Relaxed structures from a DFT study of the (311) twin boundary in C11b MoSi2

They can include metastable forms and reference structures, such as a clean host or a free molecule. Learned potentials proposed many of the starting structures, and made any amorphous part.

One form of the boundary (48 Mo and 96 Si atoms), relaxed in r2SCAN:
144
Lattice="8.4484 0 0 3.6403 9.4479 0 0 0 24.6335" pbc="T T T"
Si 4.789 0.528 0.086
Mo 5.423 5.716 0.259
Si 2.401 1.434 0.412
Si 2.995 6.673 0.603
Mo 8.429 2.37 0.776
Si 9.046 7.588 0.935
Si 6.002 3.296 1.07
Mo 6.62 8.52 1.273
Si 3.636 4.237 1.411
Si 0.554 0.015 1.669
Mo 9.644 5.184 1.715
Si 6.627 0.901 1.951
Si 7.204 6.134 2.145
Mo 4.213 1.828 2.252
Si 4.823 7.046 2.439
Si 1.797 2.742 2.563
Mo 10.833 7.999 2.744
Si 7.872 3.756 2.839
Mo 5.45 4.615 3.193
Si 8.413 8.91 3.166
Si 2.367 0.35 3.512
Si 3.035 5.589 3.538
Mo 8.41 1.313 3.943
Si 8.99 6.551 3.859
Si 5.939 2.17 4.08
Si 3.656 3.284 4.323
Mo 6.54 7.468 4.258
Mo 9.768 4.119 4.601
Si 4.13 8.296 4.647
Si 10.137 9.138 5.115
Si 7.407 3.71 5.193
Mo 4.13 0.751 5.286
Si 4.801 5.984 5.31
Si 1.935 1.946 5.525
Mo 10.759 6.806 5.576
Si 8.015 6.71 6.131
Mo 6.644 1.726 6.625
Si 4.34 2.725 6.601
Si 0.444 0.62 6.833
Si 9.556 4.987 6.833
Si 6.576 8.735 6.952
Mo 3.604 4.887 7.209
Si 6.093 4.073 7.501
Mo 9.113 8.356 7.577
Si 8.453 2.976 7.799
Si 3.046 7.371 7.88
Mo 2.454 2.039 8.072
Si 5.41 6.372 8.227
Si 4.859 1.14 8.411
Mo 7.865 5.444 8.599
Si 7.25 0.282 8.724
Si 1.87 4.499 9.018
Mo 4.864 8.759 8.959
Si 4.25 3.559 9.284
Si 7.31 7.879 9.316
Mo 6.678 2.66 9.6
Si 9.688 6.953 9.675
Si 9.093 1.696 9.91
Mo 3.659 5.999 10.077
Si 3.032 0.772 10.19
Si 6.074 5.058 10.424
Mo 9.099 9.307 10.588
Si 8.461 4.12 10.75
Si 11.518 8.379 10.893
Mo 2.448 3.17 11.07
Si 5.464 7.472 11.212
Si 4.874 2.233 11.438
Mo 7.883 6.527 11.545
Si 7.256 1.328 11.765
Si 10.306 5.593 11.899
Mo 1.234 0.385 12.044
Si 4.242 4.655 12.248
Si 7.3 8.92 12.403
Mo 6.666 3.732 12.576
Si 9.688 8.014 12.729
Si 9.094 2.775 12.92
Mo 3.66 7.078 13.093
Si 3.042 1.86 13.251
Si 6.086 6.152 13.386
Mo 5.468 0.928 13.59
Si 8.453 5.21 13.727
Mo 2.445 4.264 14.032
Si 11.535 9.433 13.986
Si 5.462 8.547 14.268
Si 4.885 3.314 14.462
Mo 7.876 7.619 14.568
Si 7.266 2.402 14.756
Si 10.292 6.706 14.88
Mo 1.256 1.449 15.061
Si 4.217 5.692 15.156
Si 3.676 0.538 15.483
Mo 6.639 4.833 15.51
Si 9.722 9.098 15.829
Si 9.054 3.859 15.855
Si 3.099 2.897 16.176
Mo 3.679 8.135 16.26
Si 6.149 7.278 16.397
Mo 5.548 1.98 16.574
Si 8.433 6.164 16.64
Mo 2.32 5.329 16.918
Si 7.959 1.152 16.964
Si 1.952 0.31 17.432
Si 4.681 5.738 17.51
Si 7.288 3.464 17.626
Mo 7.958 8.697 17.602
Si 10.153 7.502 17.842
Mo 1.329 2.642 17.893
Si 4.074 2.738 18.447
Si 7.749 6.723 18.917
Mo 5.444 7.722 18.942
Si 2.532 4.461 19.15
Si 11.645 8.828 19.15
Si 5.513 0.713 19.268
Mo 8.485 4.561 19.526
Si 5.996 5.375 19.817
Mo 2.976 1.092 19.893
Si 3.635 6.472 20.116
Si 9.042 2.077 20.197
Mo 9.635 7.409 20.389
Si 6.679 3.076 20.544
Si 7.229 8.308 20.728
Mo 4.223 4.003 20.916
Si 4.839 9.166 21.041
Mo 7.225 0.688 21.276
Si 10.219 4.949 21.334
Si 4.778 1.569 21.632
Si 7.839 5.889 21.601
Mo 5.411 6.787 21.916
Si 2.401 2.495 21.992
Si 2.996 7.751 22.227
Mo 8.43 3.449 22.394
Si 9.057 8.676 22.507
Si 6.015 4.39 22.741
Mo 2.99 0.141 22.905
Si 3.627 5.328 23.066
Si 0.571 1.069 23.21
Mo 9.641 6.278 23.387
Si 6.624 1.976 23.529
Si 7.214 7.215 23.754
Mo 4.205 2.921 23.862
Si 4.833 8.12 24.082
Si 1.782 3.855 24.216
Mo 10.855 9.063 24.361
Si 7.847 4.793 24.564

One form of the boundary (48 Mo and 96 Si atoms), relaxed in r2SCAN:
144
Lattice="8.4484 0 0 3.6403 9.4479 0 0 0 24.8116" pbc="T T T"
Si 6.031 1.434 0.129
Mo 6.648 6.661 0.29
Si 3.631 2.337 0.442
Si 4.218 7.589 0.633
Mo 9.66 3.278 0.83
Si 10.276 8.494 0.957
Si 7.233 4.233 1.139
Mo 7.864 9.42 1.299
Si 4.848 5.162 1.465
Si 1.807 0.892 1.621
Mo 2.426 6.115 1.783
Si 7.855 1.805 1.95
Si 8.46 7.056 2.162
Mo 5.438 2.732 2.311
Si 6.056 7.95 2.448
Si 3.01 3.686 2.629
Mo 3.642 8.891 2.823
Si 9.057 4.611 2.929
Si 6.031 0.374 3.185
Mo 6.647 5.575 3.269
Si 3.64 1.275 3.547
Si 4.234 6.52 3.657
Mo 1.212 2.193 3.798
Si 10.298 7.416 3.997
Si 7.242 3.127 4.116
Mo 7.873 8.33 4.298
Si 4.826 4.039 4.384
Si 5.433 9.261 4.59
Mo 2.427 5.015 4.69
Si 8.459 5.965 5.042
Si 7.866 0.792 5.131
Mo 5.443 1.683 5.403
Si 6.101 6.961 5.557
Si 3.015 2.548 5.703
Si 9.072 3.374 5.914
Mo 3.654 7.879 5.853
Mo 6.628 4.481 6.103
Si 9.574 8.705 6.089
Si 4.234 5.429 6.295
Si 8.652 5.134 7.447
Si 4.877 3.251 7.52
Mo 2.406 4.117 7.51
Si 10.52 6.69 7.536
Mo 7.825 7.385 7.51
Si 5.522 8.422 7.525
Si 4.031 0.614 7.562
Si 7.206 2.32 7.552
Mo 1.195 1.328 7.92
Si 4.223 5.469 8.716
Mo 6.638 4.548 8.897
Si 9.581 8.754 8.931
Si 9.063 3.588 9.188
Mo 3.639 7.886 9.173
Si 3.028 2.567 9.331
Si 6.096 6.989 9.479
Mo 5.445 1.741 9.628
Si 7.871 0.858 9.802
Si 8.465 6.026 9.944
Mo 2.427 5.06 10.33
Si 5.461 9.368 10.275
Si 4.834 4.098 10.628
Mo 7.878 8.375 10.707
Si 7.238 3.173 10.893
Si 10.299 7.462 11.021
Mo 1.218 2.247 11.19
Si 4.24 6.577 11.351
Si 3.643 1.319 11.481
Mo 6.652 5.623 11.745
Si 6.042 0.421 11.812
Si 9.061 4.665 12.091
Mo 3.656 8.951 12.162
Si 3.007 3.735 12.384
Si 6.057 8.014 12.535
Mo 5.441 2.787 12.696
Si 8.457 7.111 12.848
Si 7.87 1.859 13.039
Mo 2.428 6.17 13.236
Si 1.812 0.954 13.362
Si 4.855 5.215 13.545
Mo 4.225 0.028 13.704
Si 7.24 4.286 13.871
Si 10.282 8.556 14.027
Mo 9.663 3.333 14.189
Si 4.233 7.643 14.356
Si 3.629 2.392 14.567
Mo 6.651 6.716 14.717
Si 6.032 1.497 14.853
Si 9.079 5.762 15.035
Mo 8.447 0.557 15.229
Si 3.031 4.837 15.335
Si 6.057 9.074 15.591
Mo 5.442 3.873 15.675
Si 8.448 8.173 15.952
Si 7.855 2.928 16.063
Mo 10.877 7.255 16.203
Si 1.79 2.032 16.403
Si 4.846 6.321 16.521
Mo 4.215 1.118 16.704
Si 7.262 5.409 16.79
Si 6.656 0.186 16.996
Mo 9.662 4.433 17.096
Si 3.63 3.483 17.447
Si 4.222 8.656 17.537
Mo 6.645 7.765 17.809
Si 5.987 2.487 17.963
Si 9.074 6.9 18.109
Mo 8.435 1.569 18.259
Si 3.016 6.074 18.319
Si 2.514 0.743 18.495
Mo 5.461 4.967 18.508
Si 7.855 4.019 18.701
Si 6.567 1.026 19.931
Mo 4.264 2.062 19.916
Si 1.569 2.758 19.942
Si 3.437 4.314 19.852
Mo 9.683 5.33 19.916
Si 7.211 6.197 19.925
Si 4.883 7.128 19.958
Si 8.057 8.834 19.968
Mo 10.894 8.119 20.326
Si 7.865 3.979 21.122
Si 2.508 0.694 21.336
Mo 5.45 4.9 21.303
Mo 8.45 1.562 21.578
Si 3.026 5.86 21.594
Si 9.061 6.881 21.737
Si 5.993 2.459 21.885
Mo 6.643 7.707 22.034
Si 4.218 8.59 22.208
Si 3.623 3.422 22.35
Si 6.628 0.079 22.681
Mo 9.661 4.388 22.736
Si 7.255 5.35 23.034
Mo 4.21 1.072 23.113
Si 4.851 6.275 23.299
Si 1.79 1.986 23.427
Mo 10.871 7.2 23.596
Si 7.849 2.871 23.757
Si 8.446 8.129 23.887
Mo 5.436 3.825 24.15
Si 6.047 9.027 24.217
Si 3.028 4.783 24.497
Mo 8.432 0.497 24.568
Si 9.082 5.713 24.789

One form of the boundary (48 Mo and 96 Si atoms), relaxed in r2SCAN:
144
Lattice="8.4484 0 0 3.6403 9.4479 0 0 0 24.7806" pbc="T T T"
Si 10.276 9.377 0.088
Mo 7.269 5.106 0.279
Si 4.255 0.854 0.42
Si 4.851 6.062 0.602
Mo 1.825 1.791 0.768
Si 10.902 6.959 0.906
Si 7.845 2.731 1.112
Mo 8.491 7.899 1.266
Si 5.447 3.642 1.406
Si 6.054 8.828 1.579
Mo 3.04 4.568 1.754
Si 8.46 0.312 1.929
Si 9.072 5.513 2.12
Mo 6.042 1.257 2.259
Si 6.695 6.411 2.457
Si 3.607 2.205 2.611
Mo 4.273 7.362 2.731
Si 1.239 3.143 2.961
Si 10.31 8.281 3.102
Mo 7.237 4.02 3.313
Si 7.887 9.203 3.392
Si 4.842 5.032 3.573
Mo 1.795 0.741 3.718
Si 2.478 5.858 3.954
Si 7.828 1.626 4.104
Mo 8.535 6.809 4.235
Si 5.407 2.509 4.346
Si 6.004 7.782 4.486
Mo 3.04 3.558 4.794
Si 8.975 4.434 5.092
Mo 6.01 0.152 5.182
Si 3.822 8.901 5.28
Si 3.445 0.621 5.571
Si 5.953 4.48 5.721
Mo 4.297 6.37 5.789
Si 10.437 7.417 5.791
Si 1.256 2.162 5.854
Si 7.064 6.866 6.387
Mo 4.918 2.219 6.777
Si 7.222 1.168 7.115
Mo 10.159 5.424 7.102
Si 1.155 0.167 7.406
Si 3.952 4.402 7.352
Mo 7.312 8.961 7.743
Si 6.645 3.601 7.937
Si 9.636 7.957 8.011
Mo 8.992 2.641 8.196
Si 3.618 7.049 8.233
Si 3.005 1.843 8.421
Mo 6.024 6.047 8.577
Si 5.434 0.863 8.864
Si 8.436 5.117 8.893
Mo 11.478 9.36 9.242
Si 2.356 4.185 9.259
Si 5.464 8.428 9.476
Mo 4.819 3.287 9.663
Si 7.831 7.486 9.771
Si 7.243 2.313 10.03
Mo 10.27 6.574 10.124
Si 1.209 1.394 10.307
Si 4.223 5.654 10.408
Mo 3.607 0.464 10.687
Si 6.626 4.745 10.77
Si 9.659 8.958 11.004
Mo 9.044 3.808 11.143
Si 3.619 8.028 11.331
Si 3.017 2.87 11.474
Mo 6.04 7.107 11.637
Si 5.398 1.947 11.812
Si 8.467 6.184 11.965
Mo 7.839 0.995 12.16
Si 2.407 5.27 12.304
Si 1.812 0.071 12.479
Mo 4.82 4.342 12.669
Si 7.833 8.594 12.811
Si 7.237 3.386 12.992
Mo 10.264 7.657 13.159
Si 1.187 2.489 13.296
Si 4.244 6.716 13.502
Mo 3.597 1.549 13.656
Si 6.641 5.806 13.796
Si 6.035 0.62 13.969
Mo 9.049 4.88 14.145
Si 3.628 9.135 14.319
Si 3.016 3.934 14.51
Mo 6.046 8.191 14.649
Si 5.394 3.037 14.847
Si 8.481 7.243 15.002
Mo 7.816 2.086 15.121
Si 10.849 6.305 15.352
Si 1.779 1.167 15.492
Mo 4.852 5.428 15.703
Si 4.202 0.245 15.782
Si 7.247 4.416 15.964
Mo 10.294 8.707 16.108
Si 9.611 3.59 16.345
Si 4.261 7.822 16.494
Mo 3.554 2.639 16.625
Si 6.682 6.939 16.737
Si 6.085 1.666 16.876
Mo 9.048 5.889 17.184
Si 3.113 5.014 17.482
Mo 6.078 9.296 17.572
Si 8.267 0.547 17.67
Si 8.644 8.827 17.962
Si 6.135 4.968 18.111
Si 1.652 2.031 18.181
Mo 7.792 3.078 18.18
Si 10.833 7.286 18.244
Si 5.025 2.582 18.778
Mo 7.171 7.229 19.167
Mo 1.93 4.024 19.492
Si 4.867 8.28 19.505
Si 8.137 5.046 19.743
Si 10.933 9.281 19.796
Mo 4.777 0.487 20.133
Si 5.444 5.846 20.328
Si 2.453 1.491 20.401
Si 8.471 2.399 20.623
Mo 3.096 6.807 20.587
Si 9.084 7.604 20.811
Mo 6.064 3.401 20.968
Si 3.652 4.331 21.283
Si 6.654 8.585 21.254
Mo 0.61 0.087 21.632
Si 9.733 5.263 21.649
Si 6.624 1.02 21.866
Mo 7.269 6.161 22.053
Si 4.257 1.962 22.161
Si 4.846 7.134 22.42
Mo 1.819 2.874 22.514
Si 10.88 8.054 22.698
Si 7.866 3.794 22.798
Mo 8.482 8.984 23.077
Si 5.463 4.703 23.161
Si 2.429 0.49 23.394
Mo 3.044 5.64 23.534
Si 8.469 1.42 23.721
Si 9.071 6.578 23.864
Mo 6.048 2.341 24.028
Si 6.691 7.501 24.202
Si 3.622 3.264 24.355
Mo 4.25 8.453 24.551
Si 9.682 4.178 24.694

The cleaved cell (48 Mo and 96 Si atoms), relaxed in r2SCAN:
144
Lattice="8.4484 0 0 3.6403 9.4479 0 0 0 37.6335" pbc="T T F"
Si 4.325 2.552 6.686
Mo 6.649 1.593 7.035
Si 0.616 0.737 7.247
Si 9.74 5.884 7.225
Mo 3.602 4.889 7.523
Si 6.705 9.214 7.597
Si 6.066 3.924 7.805
Mo 9.077 8.257 7.974
Si 8.426 3.004 8.135
Si 3.062 7.283 8.273
Mo 2.443 2.096 8.443
Si 5.397 6.317 8.586
Si 4.861 1.177 8.712
Mo 7.862 5.373 8.919
Si 7.259 0.212 9.001
Si 1.834 4.467 9.2
Mo 4.864 8.735 9.386
Si 4.238 3.575 9.583
Si 7.274 7.789 9.628
Mo 6.649 2.618 9.954
Si 9.676 6.904 10.033
Si 9.07 1.68 10.242
Mo 3.649 5.962 10.445
Si 3.036 0.778 10.532
Si 6.061 5.014 10.749
Mo 9.094 9.292 10.913
Si 8.459 4.107 11.048
Si 11.505 8.36 11.231
Mo 2.428 3.163 11.414
Si 5.454 7.439 11.549
Si 4.853 2.22 11.764
Mo 7.869 6.499 11.896
Si 7.244 1.297 12.093
Si 10.287 5.559 12.23
Mo 1.225 0.364 12.399
Si 4.232 4.627 12.579
Si 7.289 8.892 12.725
Mo 6.659 3.705 12.92
Si 9.675 7.985 13.055
Si 9.081 2.754 13.238
Mo 3.645 7.051 13.44
Si 3.032 1.839 13.572
Si 6.07 6.122 13.719
Mo 5.456 0.903 13.925
Si 8.443 5.183 14.058
Si 11.523 9.409 14.311
Mo 2.433 4.237 14.379
Si 5.453 8.522 14.593
Si 4.874 3.289 14.789
Mo 7.865 7.593 14.906
Si 7.258 2.372 15.083
Si 10.28 6.68 15.209
Mo 1.247 1.421 15.409
Si 4.207 5.665 15.487
Si 3.666 0.51 15.809
Mo 6.627 4.805 15.849
Si 9.041 3.831 16.181
Si 9.712 9.072 16.158
Si 3.089 2.867 16.5
Mo 3.669 8.108 16.598
Si 6.137 7.257 16.725
Mo 5.538 1.956 16.908
Si 8.424 6.14 16.969
Si 7.947 1.128 17.3
Mo 2.306 5.299 17.258
Si 1.942 0.28 17.754
Si 4.668 5.723 17.84
Mo 7.949 8.672 17.937
Si 7.275 3.439 17.955
Mo 1.32 2.622 18.232
Si 10.144 7.478 18.169
Si 4.073 2.732 18.77
Si 7.741 6.696 19.247
Mo 5.438 7.699 19.272
Si 2.53 4.451 19.486
Si 11.637 8.802 19.479
Si 5.504 0.693 19.598
Mo 8.482 4.534 19.851
Si 5.99 5.352 20.146
Mo 2.962 1.078 20.201
Si 3.631 6.452 20.449
Si 9.028 2.054 20.531
Mo 9.629 7.381 20.718
Si 6.672 3.055 20.879
Si 7.223 8.287 21.053
Mo 4.219 3.981 21.24
Si 4.832 9.146 21.369
Mo 7.216 0.664 21.604
Si 10.213 4.921 21.667
Si 7.832 5.863 21.932
Si 4.773 1.55 21.962
Mo 5.406 6.76 22.245
Si 2.397 2.473 22.325
Si 2.991 7.725 22.553
Mo 8.425 3.429 22.717
Si 9.047 8.652 22.83
Si 6.011 4.366 23.076
Mo 2.984 0.118 23.223
Si 3.624 5.301 23.399
Si 0.568 1.053 23.546
Mo 9.636 6.249 23.716
Si 6.619 1.962 23.869
Si 7.214 7.183 24.077
Mo 4.199 2.905 24.182
Si 4.827 8.091 24.4
Si 1.776 3.83 24.566
Mo 10.849 9.033 24.676
Si 7.847 4.755 24.915
Si 4.783 0.512 25.035
Mo 5.425 5.688 25.235
Si 2.393 1.427 25.381
Si 2.993 6.624 25.556
Mo 8.421 2.361 25.722
Si 9.045 7.555 25.881
Si 6.007 3.298 26.066
Mo 6.623 8.488 26.211
Si 3.612 4.219 26.389
Si 4.206 9.432 26.58
Mo 9.652 5.165 26.708
Si 6.617 0.886 26.876
Si 7.235 6.098 27.101
Mo 4.203 1.828 27.181
Si 4.822 7.001 27.393
Si 1.782 2.773 27.59
Mo 10.847 7.941 27.67
Si 7.83 3.655 27.996
Si 8.434 8.897 28.049
Mo 5.421 4.603 28.234
Si 2.389 0.341 28.432
Si 3.011 5.528 28.624
Mo 8.418 1.242 28.707
Si 9.058 6.496 28.916
Si 5.952 2.188 29.038
Mo 6.642 7.415 29.182
Si 3.618 3.153 29.352
Si 4.176 8.321 29.496
Mo 9.636 4.129 29.649
Si 10.263 9.242 29.825
Si 7.258 5.083 30.027
Mo 4.16 0.76 30.104
Si 1.849 1.759 30.407
Si 4.815 6.05 30.383
Mo 10.846 6.906 30.589
Si 8.526 7.868 30.948

The cleaved cell (48 Mo and 96 Si atoms), relaxed in r2SCAN:
144
Lattice="8.4484 0 0 3.6403 9.4479 0 0 0 37.6335" pbc="T T F"
Si 4.322 2.549 6.555
Mo 6.588 1.61 6.868
Si 9.751 5.915 7.045
Mo 3.617 4.902 7.329
Si 6.748 9.224 7.516
Si 6.065 3.936 7.648
Mo 9.074 8.262 7.813
Si 8.437 2.982 7.903
Si 3.086 7.292 8.097
Mo 2.463 2.104 8.293
Si 5.406 6.332 8.419
Si 4.877 1.189 8.565
Mo 7.876 5.386 8.738
Si 7.269 0.227 8.846
Si 1.835 4.469 9.006
Mo 4.876 8.719 9.246
Si 4.233 3.559 9.395
Si 7.286 7.784 9.475
Mo 6.663 2.637 9.788
Si 9.692 6.904 9.866
Si 9.073 1.671 10.008
Mo 3.651 5.953 10.267
Si 3.039 0.769 10.372
Si 6.069 5.017 10.567
Mo 9.112 9.29 10.745
Si 8.475 4.099 10.86
Si 11.513 8.359 11.058
Mo 2.438 3.162 11.239
Si 5.46 7.443 11.355
Si 4.864 2.224 11.585
Mo 7.877 6.497 11.722
Si 7.263 1.301 11.906
Si 10.291 5.556 12.049
Mo 1.233 0.366 12.228
Si 4.241 4.625 12.398
Si 7.294 8.889 12.555
Mo 6.667 3.703 12.746
Si 9.685 7.982 12.879
Si 9.089 2.753 13.053
Mo 3.653 7.047 13.264
Si 3.04 1.837 13.392
Si 6.076 6.121 13.538
Mo 5.464 0.901 13.748
Si 8.451 5.18 13.878
Si 11.53 9.409 14.129
Mo 2.439 4.234 14.203
Si 5.461 8.52 14.412
Si 4.881 3.287 14.609
Mo 7.872 7.591 14.73
Si 7.265 2.369 14.902
Si 10.287 6.677 15.029
Mo 1.255 1.419 15.232
Si 4.216 5.663 15.307
Si 3.674 0.508 15.629
Mo 6.634 4.803 15.673
Si 9.047 3.828 16
Si 9.72 9.069 15.977
Si 3.096 2.862 16.318
Mo 3.676 8.104 16.418
Si 6.143 7.257 16.543
Mo 5.546 1.952 16.73
Si 8.431 6.139 16.791
Si 7.953 1.126 17.12
Mo 2.313 5.295 17.08
Si 1.95 0.28 17.574
Si 4.676 5.723 17.659
Si 7.284 3.436 17.776
Mo 7.956 8.671 17.758
Si 10.149 7.476 17.99
Mo 1.326 2.622 18.052
Si 4.078 2.741 18.588
Si 7.745 6.697 19.066
Mo 5.441 7.702 19.091
Si 2.533 4.453 19.309
Si 11.641 8.808 19.295
Si 5.51 0.703 19.412
Mo 8.486 4.537 19.673
Mo 2.966 1.084 20.021
Si 5.993 5.356 19.967
Si 3.635 6.455 20.267
Si 9.031 2.058 20.351
Mo 9.631 7.384 20.539
Si 6.676 3.058 20.699
Si 7.226 8.293 20.871
Mo 4.222 3.985 21.061
Si 4.836 9.15 21.187
Mo 7.219 0.668 21.425
Si 10.216 4.927 21.488
Si 4.776 1.555 21.783
Si 7.835 5.868 21.751
Si 2.398 2.478 22.144
Mo 5.408 6.765 22.065
Si 2.993 7.731 22.371
Mo 8.428 3.435 22.54
Si 9.05 8.658 22.647
Si 6.014 4.368 22.892
Mo 2.986 0.123 23.041
Si 3.627 5.307 23.221
Si 0.57 1.06 23.364
Mo 9.639 6.255 23.537
Si 6.62 1.968 23.69
Si 7.218 7.188 23.892
Mo 4.2 2.91 24.003
Si 4.828 8.096 24.212
Si 1.78 3.84 24.392
Mo 10.852 9.041 24.497
Si 7.853 4.765 24.738
Si 4.784 0.519 24.852
Mo 5.428 5.693 25.05
Si 2.393 1.436 25.197
Si 2.986 6.632 25.382
Mo 8.42 2.37 25.543
Si 9.052 7.555 25.699
Si 6.005 3.308 25.881
Mo 6.628 8.495 26.024
Si 3.609 4.228 26.228
Si 4.207 9.439 26.382
Mo 9.652 5.163 26.54
Si 6.609 0.903 26.696
Si 7.254 6.098 26.923
Mo 4.192 1.834 26.998
Si 4.831 6.978 27.164
Si 1.767 2.781 27.422
Mo 10.855 7.971 27.494
Si 7.835 3.674 27.822
Si 8.421 8.892 27.842
Mo 5.417 4.611 28.052
Si 2.387 0.369 28.23
Mo 8.412 1.251 28.528
Si 3.007 5.553 28.525
Si 9.106 6.506 28.805
Si 5.898 2.226 28.872
Mo 6.663 7.407 28.983
Si 3.59 3.14 29.187
Si 4.269 8.269 29.177
Mo 9.633 4.103 29.506
Si 10.188 9.353 29.614
Mo 4.122 0.751 29.912
Si 7.273 5.088 29.883
Si 4.861 6.003 30.208
Si 1.734 1.704 30.351
Mo 10.94 7.135 30.474
Si 8.516 7.902 30.761
Si 8.433 0.115 31.078
